Relaxed structures: F-43m InP(110) on I-42d ZnSnAs2(110)

2 cells of InP(110) on 1 of ZnSnAs2(110), with [1-1-2] along [1-11]; the film is strained by −0.5% and −0.6% in the plane and +0.5% along its normal. The learned potential PET-MAD placed the film on the substrate, for up to three pairs of terminations. DFT then relaxed up to 6 Å on each side of the interface, with the rest of the substrate held and the rest of the film rigid, and the same atoms of each slab alone.

The strained slab of F-43m InP(110) alone (22 In and 22 P atoms), relaxed in r2SCAN+rVV10:
44
Lattice="7.1687 0 0 -2.3937 6.7572 0 0 0 34.56" pbc="T T F"
P 6.199 0.665 6.592
P 1.417 4.044 6.592
In -0.793 3.073 7.259
In 1.595 6.451 7.259
In 2.448 3.316 8.825
In -2.333 6.695 8.825
P 2.46 0.775 8.939
P 4.848 4.153 8.939
P 6.067 0.759 10.979
In -1.12 3.305 11.035
P 1.286 4.138 10.979
In 1.268 6.684 11.035
P 2.457 0.777 13.096
In 2.446 3.317 13.096
P 4.845 4.156 13.096
In -2.336 6.695 13.096
P 6.042 0.777 15.187
In -1.139 3.317 15.188
P 1.26 4.156 15.187
In 1.249 6.695 15.188
P 2.457 0.777 17.279
In 2.446 3.317 17.28
P 4.845 4.156 17.279
In -2.336 6.695 17.28
P 6.042 0.777 19.371
In -1.139 3.317 19.372
P 1.26 4.156 19.371
In 1.249 6.695 19.372
P 2.457 0.777 21.463
In 2.446 3.317 21.463
P 4.845 4.156 21.463
In -2.336 6.695 21.463
In -1.119 3.305 23.518
In 1.269 6.683 23.518
P 6.068 0.759 23.579
P 1.286 4.138 23.579
P 2.465 0.775 25.619
P 4.853 4.153 25.619
In 2.46 3.311 25.722
In -2.321 6.689 25.722
In -0.793 3.074 27.294
In 1.594 6.453 27.294
P 6.194 0.671 27.956
P 1.413 4.049 27.956
